Relaxed crystal structures

ReTe2 (P-1), relaxed in vdW-DF-cx:
{"group": "P-1", "cell": {"a": 7.019, "b": 7.141, "c": 7.348, "alpha": 70.7, "beta": 76.63, "gamma": 61.02}, "sites": [["Re", "2i", 0.0116, 0.298, 0.0039], ["Re", "2i", 0.4232, 0.3224, 0.0118], ["Te", "2i", 0.1125, 0.355, 0.3024], ["Te", "2i", 0.1669, 0.8462, 0.1887], ["Te", "2i", 0.3391, 0.6867, 0.7366], ["Te", "2i", 0.3796, 0.1246, 0.7816]]}

ReSeS (P-1), relaxed in vdW-DF-cx:
{"group": "P-1", "cell": {"a": 6.478, "b": 6.582, "c": 13.306, "alpha": 70.8, "beta": 76.42, "gamma": 61.17}, "sites": [["Re", "2i", 0.0119, 0.2863, 0.001], ["Re", "2i", 0.4367, 0.3109, 0.0042], ["S", "2i", 0.1175, 0.3612, 0.1384], ["S", "2i", 0.1654, 0.8509, 0.0918], ["S", "2i", 0.3418, 0.6745, 0.8764], ["S", "2i", 0.3754, 0.1269, 0.8941], ["Re", "2i", 0.0115, 0.2901, 0.5014], ["Re", "2i", 0.4324, 0.3157, 0.5049], ["Se", "2i", 0.1131, 0.3551, 0.6532], ["Se", "2i", 0.1628, 0.8453, 0.6028], ["Se", "2i", 0.3424, 0.6851, 0.3631], ["Se", "2i", 0.3801, 0.1283, 0.3834]]}

ReTcSe2S2 (P-1), relaxed in vdW-DF-cx:
{"group": "P-1", "cell": {"a": 6.482, "b": 6.586, "c": 13.249, "alpha": 69.42, "beta": 76.35, "gamma": 61.14}, "sites": [["Tc", "2i", 0.0121, 0.2865, 0.0011], ["Tc", "2i", 0.4363, 0.3116, 0.004], ["S", "2i", 0.1213, 0.354, 0.1379], ["S", "2i", 0.1672, 0.8466, 0.0921], ["S", "2i", 0.3388, 0.6803, 0.8762], ["S", "2i", 0.3717, 0.1333, 0.8944], ["Re", "2i", 0.0116, 0.29, 0.5016], ["Re", "2i", 0.4325, 0.3155, 0.505], ["Se", "2i", 0.1166, 0.3461, 0.6552], ["Se", "2i", 0.1656, 0.8388, 0.6039], ["Se", "2i", 0.339, 0.6938, 0.3615], ["Se", "2i", 0.3772, 0.1356, 0.3822]]}

Pt3Hf3Re8Se12S16 (P-1), relaxed in vdW-DF-cx:
{"group": "P-1", "cell": {"a": 6.377, "b": 6.442, "c": 24.568, "alpha": 92.35, "beta": 93.24, "gamma": 60.82}, "sites": [["Pt", "1a", 0, 0, 0], ["Pt", "2i", 0.3335, 0.3332, -0.0006], ["Se", "2i", 0.3433, 0.0054, 0.0533], ["Se", "2i", 0.6787, 0.3348, 0.0538], ["Se", "2i", 1.0152, 0.6677, 0.0536], ["Hf", "1b", 0, 0, 0.5], ["Hf", "2i", 0.3317, 0.3336, 0.4998], ["Se", "2i", 0.3476, 0.0033, 0.5645], ["Se", "2i", 0.679, 0.3373, 0.5641], ["Se", "2i", 1.0147, 0.6702, 0.5649], ["Re", "2i", 0.8447, 0.6066, 0.2439], ["Re", "2i", 0.8195, 0.0355, 0.2429], ["Re", "2i", 0.2711, 0.6339, 0.2456], ["Re", "2i", 0.3931, 0.0084, 0.2411], ["S", "2i", 0.9905, 0.7655, 0.3148], ["S", "2i", 0.6738, 0.8761, 0.172], ["S", "2i", 0.025, 0.227, 0.2917], ["S", "2i", 0.639, 0.4152, 0.1954], ["S", "2i", 0.1358, 0.9231, 0.1793], ["S", "2i", 0.5283, 0.7197, 0.3075], ["S", "2i", 0.1771, 0.3827, 0.1879], ["S", "2i", 0.4872, 0.2595, 0.299]]}

ReSeS (C2/c), relaxed in vdW-DF-cx:
{"group": "C2/c", "cell": {"a": 11.199, "b": 6.584, "c": 12.955, "beta": 99.45}, "sites": [["Re", "8f", 0.1493, 0.1342, 0.0009], ["Re", "8f", 0.3753, 0.9369, 0.0044], ["Se", "8f", 0.3211, 0.1483, 0.1488], ["S", "8f", 0.5607, 0.3573, 0.09], ["Se", "8f", 0.4361, 0.1489, 0.867], ["S", "8f", 0.1902, 0.8548, 0.895]]}

Re2PS4I2 (P-1), relaxed in vdW-DF-cx:
{"group": "P-1", "cell": {"a": 6.348, "b": 6.487, "c": 13.935, "alpha": 89.55, "beta": 97.61, "gamma": 60.93}, "sites": [["Re", "2i", 0.0125, 0.2868, 0.0019], ["Re", "2i", 0.4404, 0.3116, 0.0041], ["S", "2i", 0.1941, 0.4176, 0.1277], ["S", "2i", 0.2148, 0.8864, 0.0845], ["S", "2i", 0.2729, 0.6259, 0.8852], ["S", "2i", 0.3153, 0.0853, 0.9019], ["I", "2i", 0.5854, 0.1375, 0.6854], ["I", "2i", 0.3144, 0.7619, 0.5948], ["P", "2i", 0.3371, 0.1122, 0.5349]]}

Re2PS4I2 (P-1), relaxed in vdW-DF-cx:
{"group": "P-1", "cell": {"a": 6.343, "b": 11.28, "c": 13.891, "alpha": 99.71, "beta": 96.07, "gamma": 90.82}, "sites": [["Re", "2i", 0.5956, 0.6074, 0.0023], ["Re", "2i", 0.6558, 0.0944, 0.0047], ["Re", "2i", 0.8439, 0.4056, 0.9956], ["Re", "2i", 0.9044, 0.893, 0.9994], ["S", "2i", 0.6346, 0.817, 0.0883], ["S", "2i", 0.6588, 0.3037, 0.0995], ["S", "2i", 0.8963, 0.5752, 0.1166], ["S", "2i", 0.9158, 0.0566, 0.1294], ["S", "2i", 0.1355, 0.3161, 0.0852], ["S", "2i", 0.1619, 0.8038, 0.0992], ["S", "2i", 0.395, 0.0763, 0.1158], ["S", "2i", 0.4132, 0.5548, 0.1291], ["P", "2i", 0.8565, 0.801, 0.4761], ["P", "2i", 0.1056, 0.6844, 0.5324], ["I", "2i", 0.6219, 0.6232, 0.3995], ["I", "2i", 0.9185, 0.6516, 0.676], ["I", "2i", 0.0498, 0.8342, 0.3345], ["I", "2i", 0.348, 0.8578, 0.6122]]}

Re4PS8Br2 (P-1), relaxed in vdW-DF-cx:
{"group": "P-1", "cell": {"a": 6.352, "b": 6.457, "c": 18.247, "alpha": 87.58, "beta": 89.81, "gamma": 61.07}, "sites": [["Re", "2i", 0.8423, 0.3606, 0.168], ["Re", "2i", 0.8183, 0.7888, 0.1666], ["Re", "2i", 0.2689, 0.3865, 0.1696], ["Re", "2i", 0.3915, 0.7625, 0.1642], ["S", "2i", -0.0168, 0.5003, 0.2635], ["S", "2i", 0.6789, 0.6482, 0.0712], ["S", "2i", 0.0183, 0.9688, 0.2321], ["S", "2i", 0.6433, 0.1801, 0.1017], ["S", "2i", 0.1403, 0.694, 0.0808], ["S", "2i", 0.5188, 0.4558, 0.253], ["S", "2i", 0.1796, 0.1507, 0.0926], ["S", "2i", 0.4796, 0.9987, 0.2413], ["Br", "2i", 0.4735, 0.3303, 0.5814], ["Br", "2i", 0.168, 1.0128, 0.5866], ["P", "2i", 0.3241, 0.1685, 0.504]]}

BiRe4S8Br2 (P-1), relaxed in vdW-DF-cx:
{"group": "P-1", "cell": {"a": 6.34, "b": 6.443, "c": 18.445, "alpha": 85.47, "beta": 92.79, "gamma": 61.4}, "sites": [["Re", "2i", 0.8853, 0.3222, 0.1675], ["Re", "2i", 0.8615, 0.7509, 0.1662], ["Re", "2i", 0.3126, 0.3479, 0.1691], ["Re", "2i", 0.4338, 0.725, 0.1636], ["S", "2i", 0.0517, 0.4403, 0.2627], ["S", "2i", 0.6968, 0.6318, 0.071], ["S", "2i", 0.0789, 0.9162, 0.2313], ["S", "2i", 0.6688, 0.1565, 0.1014], ["S", "2i", 0.1607, 0.6752, 0.0806], ["S", "2i", 0.5843, 0.3986, 0.2522], ["S", "2i", 0.2026, 0.1294, 0.0924], ["S", "2i", 0.5426, 0.9438, 0.2406], ["Br", "2i", 0.3927, 0.4195, 0.5841], ["Br", "2i", 0.0643, 0.0784, 0.5913], ["Bi", "2i", 0.2501, 0.2213, 0.4846]]}

Re4AsS8Br2 (P-1), relaxed in r2SCAN+rVV10:
{"group": "P-1", "cell": {"a": 6.369, "b": 6.475, "c": 18.399, "alpha": 87.18, "beta": 90.58, "gamma": 60.98}, "sites": [["Re", "2i", 0.8529, 0.3523, 0.1682], ["Re", "2i", 0.8295, 0.7791, 0.167], ["Re", "2i", 0.2795, 0.3771, 0.1697], ["Re", "2i", 0.4026, 0.7541, 0.1647], ["S", "2i", 1.0008, 0.4856, 0.2624], ["S", "2i", 0.6829, 0.6451, 0.0729], ["S", "2i", 0.033, 0.9568, 0.2318], ["S", "2i", 0.6504, 0.1742, 0.1027], ["S", "2i", 0.147, 0.6877, 0.0825], ["S", "2i", 0.5339, 0.4439, 0.2519], ["S", "2i", 0.1845, 0.1471, 0.0937], ["S", "2i", 0.4966, 0.9844, 0.2409], ["Br", "2i", 0.4478, 0.3581, 0.5823], ["Br", "2i", 0.143, 0.0282, 0.5877], ["As", "2i", 0.3033, 0.1848, 0.5003]]}

Re4PS8Br2 (P-1), relaxed in r2SCAN+rVV10:
{"group": "P-1", "cell": {"a": 6.369, "b": 6.471, "c": 18.349, "alpha": 86.63, "beta": 91.22, "gamma": 61.01}, "sites": [["Re", "2i", 0.8636, 0.3425, 0.169], ["Re", "2i", 0.8402, 0.7694, 0.1676], ["Re", "2i", 0.2903, 0.3675, 0.1707], ["Re", "2i", 0.4129, 0.7444, 0.1655], ["S", "2i", 0.0162, 0.4711, 0.2636], ["S", "2i", 0.6878, 0.6406, 0.0732], ["S", "2i", 0.0476, 0.9432, 0.2329], ["S", "2i", 0.6568, 0.1684, 0.1032], ["S", "2i", 0.1526, 0.6827, 0.0829], ["S", "2i", 0.55, 0.4296, 0.2532], ["S", "2i", 0.1907, 0.1416, 0.0942], ["S", "2i", 0.5116, 0.971, 0.2418], ["Br", "2i", 0.4946, 0.3194, 0.5783], ["Br", "2i", 0.1625, 1.0292, 0.5817], ["P", "2i", 0.5339, 0.9633, 0.5611]]}

MoReS3Cl (P-1), relaxed in r2SCAN+rVV10:
{"group": "P-1", "cell": {"a": 6.384, "b": 6.563, "c": 12.943, "alpha": 74.42, "beta": 76.31, "gamma": 61.46}, "sites": [["Re", "2i", 0.0112, 0.2872, 0.0007], ["Re", "2i", 0.4373, 0.3106, 0.0032], ["S", "2i", 0.1072, 0.3849, 0.1393], ["S", "2i", 0.155, 0.8678, 0.095], ["S", "2i", 0.3537, 0.6526, 0.875], ["S", "2i", 0.3834, 0.1098, 0.8917], ["Mo", "2i", 0.5019, 0.2968, 0.503], ["Mo", "2i", 0.942, 0.3134, 0.5036], ["S", "2i", 0.611, 0.3835, 0.641], ["Cl", "2i", 0.6445, 0.8716, 0.6072], ["S", "2i", 0.857, 0.6516, 0.3711], ["Cl", "2i", 0.8802, 0.1156, 0.385]]}

WReS3Br (P-1), relaxed in r2SCAN+rVV10:
{"group": "P-1", "cell": {"a": 6.455, "b": 6.643, "c": 13.071, "alpha": 75.67, "beta": 76.26, "gamma": 61.53}, "sites": [["Re", "2i", 0.0117, 0.2876, 0.0005], ["Re", "2i", 0.4363, 0.3106, 0.0029], ["S", "2i", 0.1042, 0.3934, 0.1361], ["S", "2i", 0.1538, 0.8734, 0.0924], ["S", "2i", 0.3561, 0.6446, 0.8784], ["S", "2i", 0.3851, 0.1047, 0.894], ["W", "2i", 0.496, 0.3053, 0.5045], ["W", "2i", 0.9406, 0.3205, 0.5052], ["S", "2i", 0.6078, 0.391, 0.6419], ["Br", "2i", 0.636, 0.8769, 0.6164], ["S", "2i", 0.8601, 0.6447, 0.3706], ["Br", "2i", 0.8856, 0.1102, 0.3776]]}

Re2SeS3 (P-1), relaxed in vdW-DF-cx:
{"group": "P-1", "cell": {"a": 6.421, "b": 6.489, "c": 13.487, "alpha": 66.37, "beta": 76.59, "gamma": 61}, "sites": [["Re", "2i", 0.0119, 0.285, 0.0016], ["Re", "2i", 0.4373, 0.3095, 0.0051], ["S", "2i", 0.1294, 0.331, 0.1419], ["S", "2i", 0.1752, 0.8283, 0.0942], ["S", "2i", 0.3296, 0.7033, 0.873], ["S", "2i", 0.3656, 0.1514, 0.8919], ["Re", "2i", 0.014, 0.283, 0.5011], ["Re", "2i", 0.438, 0.3077, 0.5042], ["Se", "2i", 0.1292, 0.3206, 0.6542], ["S", "2i", 0.1753, 0.8286, 0.594], ["Se", "2i", 0.3291, 0.7166, 0.3608], ["S", "2i", 0.3671, 0.1493, 0.3911]]}

Re2SeS3 (P-1), relaxed in vdW-DF-cx:
{"group": "P-1", "cell": {"a": 6.42, "b": 6.417, "c": 6.558, "alpha": 118.84, "beta": 91.22, "gamma": 104.34}, "sites": [["Re", "2i", 0.0023, 0.0125, 0.2089], ["Re", "2i", 0.0084, 0.4379, 0.1874], ["Se", "2i", 0.2182, 0.2545, 0.6329], ["S", "2i", 0.215, 0.7198, 0.6039], ["S", "2i", 0.2509, 0.7688, 0.1513], ["S", "2i", 0.287, 0.2408, 0.1104]]}

Re2SeS3 (Imm2), relaxed in vdW-DF-cx:
{"group": "Imm2", "cell": {"a": 6.795, "b": 6.661, "c": 9.473}, "sites": [["Re", "4d", 0, 0.2105, 0.1035], ["Re", "4c", 0.2048, 0, 0.8955], ["S", "4d", 0, 0.2753, 0.8609], ["S", "4c", 0.2698, 0, 0.1353], ["Se", "4d", 0, 0.7496, 0.3771], ["S", "4c", 0.7301, 0, 0.6352]]}

Re2SeS3 (P-1), relaxed in vdW-DF-cx:
{"group": "P-1", "cell": {"a": 6.408, "b": 6.488, "c": 13.028, "alpha": 73.47, "beta": 76.56, "gamma": 61.02}, "sites": [["Re", "2i", 0.0116, 0.2858, 0.0013], ["Re", "2i", 0.4372, 0.3112, 0.0041], ["S", "2i", 0.1107, 0.3768, 0.1408], ["S", "2i", 0.1598, 0.8606, 0.0947], ["S", "2i", 0.3474, 0.6633, 0.8739], ["S", "2i", 0.3812, 0.114, 0.8921], ["Re", "2i", 0.5137, 0.2834, 0.5013], ["Re", "2i", 0.9377, 0.3092, 0.5035], ["Se", "2i", 0.6082, 0.3724, 0.6531], ["S", "2i", 0.6605, 0.8604, 0.5942], ["Se", "2i", 0.8496, 0.6716, 0.3614], ["S", "2i", 0.8828, 0.1123, 0.3914]]}
